Relaxed crystal structures

Sr2AlTaO6 (Fm-3m), relaxed in r2SCAN:
{"group": "Fm-3m", "cell": {"a": 7.786}, "sites": [["Sr", "8c", 0.25, 0.25, 0.25], ["Al", "4a", 0, 0, 0], ["Ta", "4b", 0.5, 0.5, 0.5], ["O", "24e", 0.2456, 0, 0]]}

BaSrOTe (P4/nmm), relaxed in r2SCAN:
{"group": "P4/nmm", "origin": 2, "cell": {"a": 4.9, "c": 9.929}, "sites": [["Sr", "2a", 0.75, 0.25, 0], ["O", "2c", 0.25, 0.25, 0.076], ["Ba", "2c", 0.25, 0.25, 0.3267], ["Te", "2c", 0.25, 0.25, 0.7051]]}

SrTiO3 (I4/mcm), relaxed in r2SCAN:
{"group": "I4/mcm", "cell": {"a": 5.518, "c": 7.825}, "sites": [["Sr", "4b", 0, 0.5, 0.25], ["Ti", "4c", 0, 0, 0], ["O", "4a", 0, 0, 0.25], ["O", "8h", 0.2341, 0.7341, 0]]}

Sr2RhTaO6 (P21/c), relaxed in r2SCAN:
{"group": "P2_1/n", "cell": {"a": 5.634, "b": 5.601, "c": 7.933, "beta": 89.99}, "sites": [["Sr", "4e", 0.9977, 0.5143, 0.2492], ["Rh", "2a", 0, 0, 0], ["Ta", "2d", 0, 0, 0.5], ["O", "4e", 0.0497, 0.9958, 0.2536], ["O", "4e", 0.7249, 0.7682, 0.0258], ["O", "4e", 0.2329, 0.7257, 0.9745]]}

Sr2IrTaO6 (P21/c), relaxed in r2SCAN:
{"group": "P2_1/n", "cell": {"a": 5.654, "b": 5.611, "c": 7.958, "beta": 90}, "sites": [["Sr", "4e", 0.9977, 0.5162, 0.249], ["Ir", "2a", 0, 0, 0], ["Ta", "2d", 0, 0, 0.5], ["O", "4e", 0.0515, 0.9953, 0.2544], ["O", "4e", 0.7216, 0.77, 0.0267], ["O", "4e", 0.2319, 0.723, 0.9736]]}

Sr2PtTiO6 (P21/c), relaxed in r2SCAN:
{"group": "P2_1/n", "cell": {"a": 5.576, "b": 5.535, "c": 7.838, "beta": 90.03}, "sites": [["Sr", "4e", 0.9983, 0.5106, 0.2497], ["Pt", "2a", 0, 0, 0], ["Ti", "2d", 0, 0, 0.5], ["O", "4e", 0.0459, 0.9981, 0.2537], ["O", "4e", 0.7296, 0.7636, 0.024], ["O", "4e", 0.2374, 0.7302, 0.9762]]}

Sr4PtTi3O12 (P4/mnc), relaxed in r2SCAN:
{"group": "P4/mnc", "cell": {"a": 7.812, "c": 7.857}, "sites": [["Sr", "8g", 0.2506, 0.7506, 0.25], ["Pt", "2a", 0, 0, 0], ["Ti", "2b", 0, 0, 0.5], ["Ti", "4c", 0, 0.5, 0], ["O", "4e", 0, 0, 0.2535], ["O", "4d", 0, 0.5, 0.25], ["O", "8h", 0.2535, 0.0264, 0], ["O", "8h", 0.5229, 0.2499, 0]]}

Sr4PtTi3O12 (P4/mmm), no spin, relaxed in r2SCAN:
{"group": "P4/mmm", "cell": {"a": 5.54, "c": 7.827}, "sites": [["Sr", "4i", 0, 0.5, 0.2515], ["Pt", "1a", 0, 0, 0], ["Ti", "1c", 0.5, 0.5, 0], ["Ti", "1b", 0, 0, 0.5], ["Ti", "1d", 0.5, 0.5, 0.5], ["O", "4j", 0.2535, 0.2535, 0], ["O", "4k", 0.2501, 0.2501, 0.5], ["O", "2g", 0, 0, 0.2537], ["O", "2h", 0.5, 0.5, 0.251]]}

Sr2PtGeO6 (R-3), relaxed in r2SCAN:
{"group": "R-3", "cell": {"a": 5.561, "c": 13.214}, "sites": [["Sr", "6c", 0, 0, 0.2501], ["Pt", "3a", 0, 0, 0], ["Ge", "3b", 0, 0, 0.5], ["O", "18f", 0.1153, 0.346, 0.0852]]}

Sr3PtTi2O9 (P-3c1), relaxed in r2SCAN:
{"group": "P-3c1", "cell": {"a": 5.547, "c": 13.54}, "sites": [["Sr", "2a", 0, 0, 0.25], ["Sr", "4d", "1/3", "2/3", 0.4175], ["Pt", "2b", 0, 0, 0], ["Ti", "4d", "1/3", "2/3", 0.1677], ["O", "6f", 0.5268, 0, 0.25], ["O", "12g", 0.1359, 0.3368, 0.0852]]}

Sr2PtHfO6 (P21/c), no spin, relaxed in r2SCAN:
{"group": "P2_1/n", "cell": {"a": 5.692, "b": 5.669, "c": 8.024, "beta": 89.9}, "sites": [["Sr", "4e", 0.9961, 0.5198, 0.2489], ["Pt", "2a", 0, 0, 0], ["Hf", "2d", 0, 0, 0.5], ["O", "4e", 0.0576, 0.993, 0.2471], ["O", "4e", 0.7273, 0.7784, 0.0305], ["O", "4e", 0.2213, 0.727, 0.9704]]}

Sr2PtHfO6 (P21/c), relaxed in r2SCAN:
{"group": "P2_1/n", "cell": {"a": 5.694, "b": 5.668, "c": 8.023, "beta": 89.92}, "sites": [["Sr", "4e", 0.9962, 0.5198, 0.249], ["Pt", "2a", 0, 0, 0], ["Hf", "2d", 0, 0, 0.5], ["O", "4e", 0.0577, 0.9928, 0.2471], ["O", "4e", 0.7272, 0.7787, 0.0305], ["O", "4e", 0.2212, 0.7269, 0.9703]]}

Sr2IrTaO6 (P63/mmc), relaxed in r2SCAN:
{"group": "P6_3/mmc", "cell": {"a": 5.613, "c": 19.247}, "sites": [["Sr", "2a", 0, 0, 0], ["Sr", "4f", "1/3", "2/3", 0.1462], ["Sr", "2d", "1/3", "2/3", 0.75], ["Ir", "4e", 0, 0, 0.179], ["Ta", "4f", "1/3", "2/3", 0.5617], ["O", "6g", 0.5, 0, 0], ["O", "12k", 0.8316, 0.6632, 0.1178], ["O", "6h", 0.1582, 0.3164, 0.25]]}

Sr2IrTaO6 (I4/m), relaxed in r2SCAN:
{"group": "I4/m", "cell": {"a": 5.61, "c": 8.028}, "sites": [["Sr", "4d", 0, 0.5, 0.25], ["Ir", "2a", 0, 0, 0], ["Ta", "2b", 0, 0, 0.5], ["O", "4e", 0, 0, 0.254], ["O", "8h", 0.2934, 0.2151, 0]]}
